Relaxed structures: amorphous Si41Ca25B19Al15 oxide

A learned potential made each cell by melting and quenching, and DFT then relaxed it at 0 K.

A cell of the glass, with its volume free (Al6B8Ca10O63Si16), relaxed in r2SCAN+rVV10:
103
Lattice="11.1094 0 0 0 11.1094 0 0 0 11.1094" pbc="T T T"
Si 7.573 0.823 0.023
O 0.179 2.601 0.002
O 3.738 10.167 0.165
O 7.912 10.399 0.333
O 2.894 5.948 0.428
Si 0.466 1.127 0.639
Ca 3.009 3.431 0.716
Si 1.315 6.166 0.713
O 10.37 0.133 0.883
Al 4.299 6.883 0.918
O 0.959 7.742 0.917
O 8.041 1.886 1.144
O 9.907 8.658 1.079
O 9.371 4.689 1.214
O 7.493 7.12 1.483
O 5.428 5.806 1.669
B 11.003 8.191 1.702
Si 4.082 9.903 1.727
B 6.771 6.069 1.846
O 1.497 1.6 1.872
O 3.662 8.245 2.021
O 0.867 5.405 2.078
O 4.044 1.98 2.31
Ca 7.605 9.257 2.289
O 5.522 10.12 2.306
B 8.757 4.75 2.414
O 7.397 4.996 2.51
O 2.929 10.66 2.591
Si 8.319 1.593 2.732
Si 2.766 1.153 2.807
O 9.873 2.125 2.928
Ca 5.351 3.769 2.896
O 3.068 4.449 2.959
O 11.021 8.01 3.069
O 8.12 0.088 3.203
Si 1.612 4.85 3.419
B 3.499 7.923 3.422
O 7.222 2.498 3.535
O 9.384 4.582 3.633
Si 10.275 3.24 4.009
O 0.736 3.593 3.966
O 4.415 7.167 3.955
O 2.364 8.408 4.054
Ca 6.106 0.446 4.214
Si 0.892 7.686 4.318
O 2.494 1.278 4.42
O 1.299 6.086 4.517
O 5.135 4.617 5.023
O 6.737 9.369 4.993
O 4.452 10.148 5.28
Ca 7.555 3.99 5.392
O 6.93 6.406 5.362
Al 5.129 6.501 5.401
O 9.78 2.833 5.466
B 5.413 9.267 5.507
O 0.389 8.267 5.707
O 2.688 3.629 5.848
Si 2.416 2.019 5.87
O 6.167 1.904 5.988
Al 7.159 7.968 6.032
Ca 2.357 9.987 5.971
Si 4.057 4.428 6.219
O 5.319 8.122 6.319
O 1.034 1.584 6.518
O 3.722 5.964 6.548
O 3.635 1.386 6.764
Al 10.676 2.477 6.93
Si 5.113 2.023 7.146
Ca 1.349 6.26 7.07
O 4.811 3.654 7.442
O 8.404 4.622 7.351
O 8.133 8.338 7.397
O 11.062 4.074 7.598
O 1.835 8.519 7.844
O 9.7 1.482 7.89
Ca 10.412 8.752 7.872
Si 9.778 4.98 8.124
O 10.393 6.489 8.079
O 5.6 1.576 8.611
B 2.867 8.973 8.592
O 2.925 10.372 8.815
Si 7.6 8.079 8.944
B 9.36 0.799 8.984
O 3.874 8.189 9.026
Ca 6.958 4.395 9.104
O 6.18 8.889 9.067
O 9.983 10.732 9.338
O 7.364 6.544 9.366
O 9.341 4.505 9.68
B 5.084 8.327 9.692
O 8.302 1.313 9.756
O 8.907 8.562 9.807
Si 5.11 1.948 10.12
O 3.526 1.514 10.247
Si 2.897 0 10.259
O 5.171 3.486 10.55
O 1.402 0.247 10.725
O 0.406 5.446 10.721
O 5.179 7.807 10.918
Al 9.557 9.973 10.944
O 5.965 0.951 11.034
Al 10.403 4.07 11.011
Ca 9.046 6.656 10.968

A cell of the glass, with its volume free (Al5B7Ca10O60Si16), relaxed in r2SCAN+rVV10:
98
Lattice="10.7665 0 0 0 10.7665 0 0 0 10.7665" pbc="T T T"
Ca 1.38 9.017 0.054
O 7.906 10.456 0.073
O 0.955 1.076 0.157
O 7.098 6.112 0.23
O 3.373 10.501 0.245
Si 2.181 5.173 0.719
Ca 9.151 7.092 0.822
O 3.725 4.966 0.996
O 5.491 10.15 1.009
Si 7.14 9.883 1.339
O 10.255 8.865 1.354
O 3.011 1.603 1.595
O 7.32 8.352 1.657
Si 4.143 0.289 1.767
Al 1.083 1.062 2.149
O 1.298 5.175 2.068
O 0.339 2.695 2.198
O 1.554 9.98 2.185
O 8.348 3.776 2.284
O 10.19 0.302 2.373
B 10.257 9.682 2.44
Ca 6.527 6.501 2.475
O 5.221 1.259 2.696
Ca 4.264 3.443 2.702
O 7.445 10.753 2.696
O 8.643 6.109 2.783
B 8.981 4.82 2.866
Si 0.776 3.977 3.022
O 3.827 10.033 3.022
Ca 9.119 1.917 3.479
Si 2.373 9.486 3.458
Si 6.33 0.56 3.727
O 10.175 4.571 3.716
O 2.585 7.868 3.658
O 10.177 9.122 3.785
O 1.812 1.302 3.862
O 2.086 3.664 3.983
O 5.661 4.811 4.059
B 2.518 2.328 4.363
O 7.064 1.689 4.56
O 5.771 10.125 4.705
O 5.945 7.336 4.843
O 1.668 9.778 4.942
O 3.718 2.272 5.016
Si 0.018 9.817 5.111
O 10.261 0.593 5.207
Si 5.242 5.861 5.197
O 3.65 6.068 5.182
Si 2.847 7.47 5.221
O 10.44 2.855 5.646
Si 5.579 8.781 5.606
B 0.137 1.65 5.826
Ca 6.095 3.053 5.869
O 3.932 8.605 5.872
Ca 10.101 4.906 6.087
O 1.523 7.165 6.08
O 1.278 1.349 6.64
O 8.014 4.572 6.614
O 10.355 9.231 6.555
Ca 3.625 0.62 6.681
O 5.565 5.299 6.706
O 6.39 8.972 6.941
O 5.087 2.19 7.66
Si 6.969 5.137 7.669
Al 1.468 6.886 7.786
B 1.314 1.636 7.986
O 0.522 5.429 8.143
Si 10.254 9.139 8.18
O 3.049 6.414 8.331
O 7.229 6.587 8.341
Al 7.305 9.366 8.382
O 7.776 0.266 8.536
O 0.242 2.211 8.619
O 8.851 8.539 8.607
O 2.415 1.233 8.661
O 0.727 8.19 8.652
O 6.515 4.181 8.867
O 4.989 10.734 8.878
Ca 4.219 4.26 8.965
Si 5.371 1.542 9.131
O 10.626 10.466 9.073
B 3.809 7.1 9.218
O 4.914 6.374 9.619
O 3.543 8.316 9.744
O 6.272 8.532 9.699
Si 10.517 1.165 9.796
Si 0.47 5.154 9.754
Si 6.462 6.881 9.756
B 7.84 0.773 9.862
O 6.702 1.703 10.077
O 4.251 2.286 10.115
O 9.054 1.656 10.2
Al 4.743 9.57 10.164
O 1.656 4.07 10.296
O 9.784 5.063 10.354
Al 2.737 1.385 10.486
O 1.372 6.385 10.615
Ca 7.952 3.734 10.69

A cell of the glass, with its volume free (Al7B7Ca9O62Si16), relaxed in r2SCAN+rVV10:
101
Lattice="11.1224 0 0 0 11.1224 0 0 0 11.1224" pbc="T T T"
O 6.044 0.438 0.053
Si 7.349 4.115 0.062
O 9.558 10.708 0.122
B 3.735 5.726 0.24
B 6.86 1.449 0.303
Al 6.072 9.872 0.426
O 9.823 8.064 0.515
O 3.384 6.95 0.752
Si 9.472 1.055 0.867
O 6.192 4.883 0.951
Ca 1.166 2.264 1.059
O 8.593 3.89 1.064
O 3.857 4.659 1.122
Si 9.128 9.385 1.075
O 4.518 9.497 1.134
Si 2.965 9.899 1.146
O 7.933 1.302 1.202
O 7.527 9.324 1.233
Si 9.91 4.73 1.483
B 5.141 4.411 1.679
O 2.596 0.196 1.818
O 10.462 1.104 2.127
O 11.107 3.905 2.147
O 2.175 8.769 2.082
Si 2.838 7.291 2.282
Ca 10.971 7.565 2.439
O 9.438 5.885 2.505
O 9.916 9.621 2.528
O 1.681 6.278 2.669
O 5.123 3.842 2.893
O 2.062 2.251 3.14
Ca 2.762 4.271 3.235
O 4.082 7.221 3.32
Si 2.414 0.718 3.391
Al 10.624 11.021 3.383
O 1.151 11.003 4
O 3.83 0.543 4.155
Ca 10.826 4.625 4.33
Ca 7.95 6.748 4.275
Al 5.599 3.608 4.595
O 10.23 6.944 4.688
O 9.57 0.039 4.768
O 6.98 4.669 4.812
Si 4.154 7.689 4.913
O 6.004 1.959 4.992
O 1.714 4.732 5.109
O 5.811 7.894 5.118
O 6.032 10.567 5.201
Si 5.003 0.713 5.255
O 3.327 8.965 5.303
O 4.114 3.944 5.447
O 8.089 8.949 5.365
O 9.277 3.572 5.552
B 10.815 7.556 5.709
O 3.719 6.43 5.806
Si 6.514 9.186 5.828
Si 9.343 9.942 5.785
O 10.655 8.952 5.917
Si 3.006 4.976 6.017
Si 8.024 4.428 6.085
O 0.607 6.98 6.545
O 4.344 0.753 6.715
Ca 8.401 1.72 6.661
O 8.173 5.92 6.715
Ca 1.759 9.385 6.764
O 9.033 10.662 7.17
O 7.384 3.66 7.364
O 6.404 9.209 7.43
B 3.252 0.865 7.539
O 2.385 5.144 7.552
O 2.586 2.029 7.725
Si 1.433 6.445 7.856
O 2.838 10.807 8.172
O 5.355 5.199 8.257
Al 7.092 5.361 8.252
O 2.198 7.737 8.372
O 7.272 7.106 8.803
Si 7.035 8.681 8.848
O 9.253 1.315 8.903
O 0.235 5.903 8.866
O 0.199 10.385 8.885
Al 9.607 10.638 8.893
O 10.3 3.478 9.051
B 4.517 4.722 9.178
Al 2.577 2.716 9.341
O 8.495 9.284 9.26
O 4.124 3.477 9.456
B 9.894 2.282 9.59
Al 1.713 10.906 9.572
Si 0.119 4.579 9.837
Ca 9.309 6.982 9.834
Ca 3.815 8.163 9.79
O 7.799 4.937 9.886
O 3.997 5.774 10.048
O 5.925 9.043 9.976
O 1.513 3.909 10.203
O 1.976 1.35 10.277
O 6.719 2.67 10.814
O 2.386 9.764 10.76
O 10.199 2.087 10.937
O 10.482 5.277 11.113

A cell of the glass, with its volume free (Al6B8Ca10O63Si16), relaxed in r2SCAN+rVV10:
103
Lattice="11.1472 0 0 0 11.1472 0 0 0 11.1472" pbc="T T T"
Al 8.963 3.257 0.031
O 2.884 8.599 0.105
O 9.698 4.84 0.254
O 7.684 10.112 0.29
O 0.493 6.468 0.494
Ca 9.726 0.535 0.73
O 4.834 7.197 0.721
B 1.855 0.307 0.842
O 6.697 5.293 0.77
O 10.91 9.312 0.756
O 0.76 1.022 1.016
O 3.431 3.45 1.03
Si 3.571 7.969 1.395
O 8.854 2.5 1.565
Si 6.055 6.596 1.557
O 7.348 7.606 1.703
O 2.804 0.082 1.803
Al 7.608 9.344 1.86
B 10.36 8.919 1.951
Ca 8.851 5.861 2.158
Al 0.884 6.647 2.184
O 2.493 7.259 2.324
O 4.251 9.136 2.327
O 9.275 9.617 2.435
O 6.573 1.482 2.703
O 10.81 7.89 2.701
Al 3.24 3.5 2.766
O 1.929 4.727 2.857
Al 7.871 2.612 2.964
O 5.499 6.168 2.973
Si 3.469 10.386 2.971
O 10.903 5.423 3.104
O 6.794 10.01 3.224
B 0.684 4.432 3.27
O 7.541 4.294 3.382
Si 6.197 0.269 3.67
O 4.548 0.141 3.805
O 2.43 2.23 3.775
O 4.618 3.623 3.845
O 0.289 3.301 3.937
Al 5.915 4.786 3.916
O 2.323 9.884 4.017
O 8.755 2.192 4.435
B 1.221 2.346 4.356
Ca 9.386 8.757 4.813
O 8.386 6.674 5.017
Ca 9.568 4.403 5.111
O 6.64 0.765 5.192
Si 8.282 1.077 5.512
O 0.839 1.648 5.462
Ca 4.163 1.808 5.474
O 5.967 5.494 5.526
O 0.876 8.235 5.522
Si 2.079 9.287 5.481
O 9.078 10.843 5.458
Si 7.401 6.046 6.159
O 3.481 8.669 6.207
Ca 4.255 6.502 6.565
O 2.007 10.466 6.639
B 0.133 7.894 6.749
B 1.091 2.009 6.778
O 10.92 4.597 6.918
O 8.143 4.813 6.85
O 8.328 1.668 7.018
O 2.349 2.644 6.969
O 10.236 8.664 6.991
O 4.629 11.05 7.011
O 6.746 7.203 7.201
Si 3.492 10.018 7.285
O 0.613 6.783 7.381
O 4.821 2.575 7.545
O 0.222 1.709 7.736
Ca 9.853 10.952 7.656
B 0.074 5.566 7.788
Ca 6.36 0.989 8.012
O 3.548 4.87 7.981
Si 3.469 3.23 8.059
Ca 9.338 3.365 8.185
O 4.77 6.733 8.826
Si 6.366 7.15 8.795
O 3.331 9.522 8.803
O 7.855 10.673 8.821
O 10.965 5.358 9.158
B 4.158 5.454 9.282
O 7.273 6.022 9.501
O 2.911 2.895 9.584
O 6.593 8.532 9.566
O 0.915 8.795 9.586
O 5.168 4.523 9.767
Ca 0.79 1.673 9.904
O 9.252 8.598 9.939
Si 7.848 9.52 9.913
O 10.543 10.856 9.859
O 9.875 2.277 10.144
Si 2.325 9.463 10.066
O 7.529 3.477 10.185
Si 6.633 4.787 10.342
O 3.109 5.48 10.271
Si 10.681 9.32 10.267
O 2.158 10.985 10.658
Si 2.731 4.005 10.847
Si 0.014 5.226 10.767
O 1.081 3.978 11.002

A cell of the glass, with its volume free (Al5B7Ca10O60Si16), relaxed in r2SCAN+rVV10:
98
Lattice="10.7673 0 0 0 10.7673 0 0 0 10.7673" pbc="T T T"
O 1.025 0.924 0.073
O 6.767 6.928 0.245
O 8.881 1.415 0.475
O 4.388 9.22 0.455
B 3.412 4.417 0.997
Al 7.268 8.478 1.031
O 2.106 3.892 1.145
O 0.182 5.845 1.193
O 6.539 4.166 1.368
Ca 8.435 5.476 1.44
O 8.395 10.029 1.396
B 8.587 0.575 1.525
Si 1.371 0.588 1.596
B 4.792 8.597 1.69
O 2.954 0.68 1.909
O 0.854 9.782 1.929
O 4.226 4.449 2.129
Al 0.741 4.498 2.11
O 4.118 7.527 2.099
O 9.985 3.58 2.17
O 8.251 7.538 2.214
O 5.981 9.078 2.176
B 5.62 4.146 2.322
O 0.584 1.48 2.719
O 8.696 1.175 2.787
O 5.446 1.35 2.933
Si 9.939 2.235 3.088
Si 3.889 1.069 3.156
O 1.366 7.538 3.389
Si 0.677 9.011 3.38
O 5.879 4.079 3.69
Si 8.667 7.803 3.717
O 1.109 4.922 3.776
O 9.887 8.881 3.78
Ca 6.809 10.492 3.777
O 3.494 2.422 3.943
Ca 4.697 6.204 3.909
O 9.156 6.326 4.27
O 3.81 10.635 4.312
Al 5.285 2.64 4.532
Si 1.467 6.348 4.495
O 1.358 9.873 4.548
O 9.927 2.571 4.637
O 7.43 8.364 4.587
O 6.485 1.492 5.236
O 2.861 6.06 5.235
Ca 2.213 3.446 5.401
Si 2.62 10.401 5.389
O 5.929 6.202 5.826
O 0.457 6.746 5.769
Si 9.624 6.27 5.853
O 2.095 1.073 6.046
O 4.519 3.183 6.103
Al 9.682 3.131 6.248
Al 6.928 7.723 6.202
O 9.735 4.82 6.495
O 5.64 8.918 6.456
O 8.262 10.723 6.484
B 0.844 1.224 6.643
Si 7.295 1.297 6.598
O 8.658 7.265 6.645
O 3.063 9.426 6.572
O 0.111 0.12 6.896
O 0.452 2.498 6.94
O 8.217 2.561 6.944
B 5.837 5.998 7.18
Si 4.35 8.816 7.422
Si 4.237 3.734 7.575
Si 9.453 10.505 7.591
O 2.676 4.124 7.74
Ca 1.954 6.395 7.673
O 6.273 0.984 7.819
O 5.28 4.94 7.87
O 6.507 6.898 7.93
O 3.84 7.406 8.013
O 9.614 9.16 8.379
O 4.562 9.767 8.736
O 9.193 0.824 8.816
O 4.606 2.728 8.836
Ca 8.216 7.511 9.096
Si 5.863 1.758 9.16
O 0.116 5.31 9.405
B 9.684 4.595 9.542
O 7.208 2.606 9.607
O 9.875 3.202 9.561
Ca 1.625 3.104 9.698
Si 8.738 2.033 9.767
O 8.529 5.169 9.818
O 1.671 7.208 9.961
Ca 6.218 4.987 10.056
Si 5.377 9.946 10.117
O 6.863 9.341 10.18
O 5.433 0.793 10.366
Ca 3.801 7.161 10.408
Si 0.308 6.615 10.54
Ca 10.29 9.845 10.466
O 3.818 4.873 10.567
O 9.876 7.668 10.593

A cell of the glass, with its volume free (Al6B8Ca10O63Si16), relaxed in r2SCAN+rVV10:
103
Lattice="11.2228 0 0 0 11.2228 0 0 0 11.2228" pbc="T T T"
Si 3.306 0.729 0.243
O 1.87 1.448 0.237
O 5.548 4.384 0.213
Si 4.096 5.136 0.219
B 7.471 9.979 0.153
Al 6.37 1.472 0.304
O 4.611 1.674 0.429
Si 5.376 7.57 0.414
Ca 1.321 5.254 0.702
O 4.565 8.947 0.709
O 10.327 10.52 0.672
O 11.121 3.268 0.99
O 7.558 9.262 1.256
O 3.296 10.994 1.593
O 3.425 5.102 1.671
O 5.962 6.916 1.726
O 6.762 1.922 1.955
Si 3.897 9.56 2.032
B 10.544 10.27 1.979
O 10.499 5.551 2.097
Ca 4.642 3.218 2.241
Si 10.329 3.917 2.223
Ca 1.044 1.41 2.337
O 8.796 3.539 2.394
O 0.647 10.303 2.453
O 2.663 8.641 2.577
O 0.202 7.777 2.72
Al 8.221 8.994 2.805
O 9.594 10.081 2.923
O 2.719 2.516 3.105
Si 7.485 2.828 3.092
O 8.774 7.348 3.122
Si 1.214 8.947 3.196
O 4.947 9.634 3.239
Si 10.281 6.728 3.254
O 6.416 3.988 3.484
O 0.005 3.581 3.564
Ca 6.531 6.173 3.724
O 7.376 9.649 4.19
O 10.816 1.388 4.329
O 7.932 2.034 4.408
B 2.892 2.376 4.421
B 11 2.665 4.604
Si 5.812 9.856 4.583
O 10.602 6.227 4.732
O 1.208 9.14 4.8
Ca 8.99 0.153 4.904
O 2.84 1.205 5.082
O 3.26 3.607 5.111
O 5.534 0.062 5.205
Ca 1.355 5.262 5.703
O 5.436 8.694 5.666
B 4.447 3.549 5.842
O 11.138 3.283 5.865
B 1.646 8.451 5.92
O 5.23 4.658 6.021
O 7.208 6.781 5.97
O 2.285 7.291 5.964
Al 4.214 0.766 6.066
O 4.903 2.375 6.358
Ca 7.155 2.798 6.405
Ca 9.315 6.223 6.594
Si 6.216 7.775 6.755
B 10.164 3.206 6.884
O 9.083 3.991 6.876
O 8.241 0.915 7.034
O 10.457 10.821 7.117
O 1.361 9.059 7.169
O 0.15 5.991 7.536
O 3.743 11.099 7.461
Al 4.947 5.277 7.639
O 5.071 7.019 7.643
O 10.385 2.225 7.85
Si 9.564 0.799 7.887
O 3.22 5.005 7.869
O 7.083 8.669 7.869
Si 0.433 10.101 7.993
Ca 2.706 7.286 8.348
O 1.33 0.09 8.6
Si 2.928 0.514 8.675
O 2.922 2.119 8.665
O 5.977 4.421 8.745
Al 2.635 3.777 8.969
O 0.883 3.979 9.109
Si 0.285 5.514 9.058
O 8.561 6.941 9.091
O 10.984 9.294 9.218
Si 7.526 8.191 9.346
O 9.68 0.499 9.486
O 10.068 5.281 9.836
B 8.811 5.771 9.829
O 1.239 6.446 9.953
O 3.487 11.112 10.076
Ca 0.129 2.115 10.164
Si 6.602 4.09 10.202
O 8.31 9.39 10.207
Al 9.928 10.174 10.258
O 7.053 2.568 10.352
O 6.357 7.862 10.359
O 7.823 5.137 10.478
O 3.072 4.281 10.555
O 4.257 6.633 10.825
O 6.869 11.102 11.087
